Relaxed structures: I4/mmm Sr4As2O(001) on Fd-3m Ge(111)

3 cells of Sr4As2O(001) on 5 of Ge(111), with [1-10] along [1-21]; the film is strained by +1.3% and −2.6% in the plane and +0.5% along its normal. The learned potential PET-MAD placed the film on the substrate, for up to three pairs of terminations. DFT then relaxed up to 6 Å on each side of the interface, with the rest of the substrate held and the rest of the film rigid, and the same atoms of each slab alone.

The interface (18 As, 70 Ge, 5 H, 9 O and 36 Sr atoms), relaxed in r2SCAN+rVV10:
138
Lattice="0 6.9296 0 -10.002 -3.4648 0 0 0 60.48" pbc="T T F"
H -7.991 -2.309 7.08
H -9.992 1.156 7.08
H -5.991 1.156 7.08
H -1.99 1.156 7.08
H -3.99 4.621 7.08
Ge -7.993 -2.308 8.622
Ge -9.993 1.157 8.622
Ge -5.992 1.157 8.622
Ge -1.992 1.157 8.622
Ge -3.992 4.622 8.622
Ge -9.994 -1.153 9.401
Ge -5.993 -1.153 9.401
Ge -7.994 2.312 9.401
Ge -3.993 2.312 9.401
Ge -1.992 5.776 9.401
Ge -9.995 -1.154 11.846
Ge -5.994 -1.154 11.846
Ge -7.994 2.31 11.846
Ge -3.993 2.311 11.846
Ge -1.993 5.775 11.846
Ge -7.995 0 12.668
Ge -3.994 0 12.668
Ge -9.995 3.465 12.668
Ge -5.994 3.465 12.668
Ge -1.993 3.465 12.668
Ge -8.002 0 15.117
Ge -4.001 0 15.117
Ge 0 0 15.117
Ge -6.001 3.465 15.117
Ge -2 3.465 15.117
Ge -8.002 -2.31 15.934
Ge -6.001 1.155 15.934
Ge -2 1.155 15.934
Ge -4.001 4.62 15.934
Ge 0 4.62 15.934
Ge -8.002 -2.31 18.384
Ge -6.001 1.155 18.384
Ge -2 1.155 18.384
Ge -4.001 4.62 18.384
Ge 0 4.62 18.384
Ge -6.001 -1.155 19.2
Ge -8.002 2.31 19.2
Ge -4.001 2.31 19.2
Ge 0 2.31 19.2
Ge -2 5.775 19.2
Ge -6.001 -1.155 21.65
Ge -8.002 2.31 21.65
Ge -4.001 2.31 21.65
Ge 0 2.31 21.65
Ge -2 5.775 21.65
Ge -8.002 0 22.467
Ge -4.001 0 22.467
Ge 0 0 22.467
Ge -6.001 3.465 22.467
Ge -2 3.465 22.467
Ge -8.007 0.03 24.899
Ge -0.032 0.005 24.915
Ge -5.981 3.469 24.915
Ge -3.996 -0.042 24.955
Ge -2.016 3.424 24.955
Ge -8.006 -2.3 25.599
Ge -5.988 1.162 25.694
Ge -0.022 4.629 25.693
Ge -2.025 1.116 25.847
Ge -3.985 4.579 25.847
Ge -8.011 -2.183 27.995
Ge -9.941 1.183 28.127
Ge -6.082 1.182 28.128
Ge -1.968 1.129 28.369
Ge -4.051 4.593 28.369
Ge -8.009 2.542 28.899
Ge -9.891 -1.071 29.028
Ge -6.128 -1.071 29.03
Ge -4.116 2.14 29.26
Ge -1.902 5.605 29.261
Sr -8.013 0.622 31.095
Sr -1.237 1.295 31.483
Sr -4.785 4.76 31.484
As -4.55 1.511 31.815
As -1.471 4.975 31.816
As -8.014 -2.164 32.304
Sr -3.042 -0.343 34.223
Sr -9.669 3.015 34.2
Sr -6.359 3.013 34.198
Sr -2.984 3.122 34.224
O -1.352 1.342 34.303
O -4.674 4.807 34.301
Sr -9.643 -0.445 34.351
Sr -6.387 -0.447 34.354
O -8.014 1.306 34.533
As -8.014 -2.133 36.455
As -4.68 1.331 36.455
As -1.346 4.796 36.455
Sr -8.016 1.333 37.063
Sr -1.347 1.333 37.063
Sr -4.682 4.798 37.063
Sr -8.017 -2.132 39.576
Sr -4.683 1.333 39.576
Sr -1.349 4.797 39.576
As -8.017 1.331 40.186
As -1.349 1.331 40.186
As -4.683 4.796 40.186
O -8.016 -2.131 42.415
Sr -9.683 -0.4 42.415
Sr -6.348 -0.4 42.416
Sr -3.015 -0.4 42.415
O -4.682 1.334 42.415
Sr -9.682 3.065 42.416
Sr -6.349 3.065 42.415
Sr -3.014 3.065 42.416
O -1.348 4.798 42.415
As -8.014 1.331 44.646
As -1.346 1.331 44.646
As -4.68 4.796 44.646
Sr -8.016 -2.132 45.255
Sr -4.682 1.333 45.255
Sr -1.347 4.797 45.255
Sr -8.017 1.333 47.767
Sr -1.349 1.333 47.767
Sr -4.683 4.797 47.767
As -8.017 -2.134 48.377
As -4.683 1.331 48.377
As -1.349 4.796 48.377
Sr -9.681 -0.4 50.63
Sr -6.351 -0.4 50.63
Sr -3.013 -0.4 50.63
Sr -9.685 3.065 50.63
Sr -6.347 3.065 50.63
Sr -3.017 3.065 50.63
O -8.013 1.331 50.746
O -1.345 1.331 50.746
O -4.679 4.796 50.746
As -8.013 -2.141 52.834
As -4.679 1.324 52.834
As -1.345 4.788 52.834
Sr -8.017 1.341 53.369
Sr -1.349 1.341 53.369
Sr -4.683 4.806 53.369

The strained slab of I4/mmm Sr4As2O(001) alone (18 As, 9 O and 36 Sr atoms), relaxed in r2SCAN+rVV10:
63
Lattice="0 6.9296 0 -10.002 -3.4648 0 0 0 35.84" pbc="T T F"
Sr -8.019 1.33 6.98
Sr -1.352 1.327 6.98
Sr -4.685 4.785 6.98
As -8.02 -2.149 7.492
As -4.686 1.321 7.492
As -1.351 4.782 7.492
O -8.02 1.321 9.566
O -1.352 1.321 9.565
O -4.686 4.786 9.564
Sr -9.682 -0.417 9.697
Sr -6.353 -0.413 9.695
Sr -3.022 -0.407 9.696
Sr -9.691 3.047 9.697
Sr -6.352 3.052 9.699
Sr -3.015 3.057 9.699
As -8.019 -2.144 11.97
As -4.685 1.32 11.97
As -1.351 4.785 11.97
Sr -8.021 1.322 12.579
Sr -1.353 1.322 12.579
Sr -4.687 4.786 12.579
Sr -8.022 -2.143 15.091
Sr -4.688 1.322 15.091
Sr -1.354 4.786 15.091
As -8.023 1.32 15.701
As -1.354 1.32 15.701
As -4.689 4.785 15.701
O -8.021 -2.142 17.93
Sr -9.689 -0.411 17.931
Sr -6.353 -0.411 17.931
Sr -3.02 -0.411 17.931
O -4.687 1.323 17.93
Sr -9.687 3.054 17.931
Sr -6.355 3.054 17.931
Sr -3.019 3.054 17.931
O -1.353 4.787 17.93
As -8.019 1.32 20.161
As -1.351 1.32 20.161
As -4.685 4.785 20.161
Sr -8.021 -2.143 20.77
Sr -4.687 1.322 20.77
Sr -1.353 4.786 20.77
Sr -8.022 1.322 23.282
Sr -1.354 1.322 23.282
Sr -4.688 4.786 23.282
As -8.023 -2.145 23.892
As -4.689 1.32 23.892
As -1.354 4.785 23.892
Sr -9.686 -0.411 26.145
Sr -6.357 -0.411 26.145
Sr -3.018 -0.411 26.145
Sr -9.691 3.054 26.145
Sr -6.352 3.054 26.145
Sr -3.023 3.054 26.145
O -8.018 1.32 26.261
O -1.351 1.32 26.261
O -4.684 4.785 26.261
As -8.018 -2.152 28.349
As -4.684 1.313 28.349
As -1.35 4.777 28.349
Sr -8.022 1.33 28.884
Sr -1.354 1.33 28.884
Sr -4.688 4.795 28.884
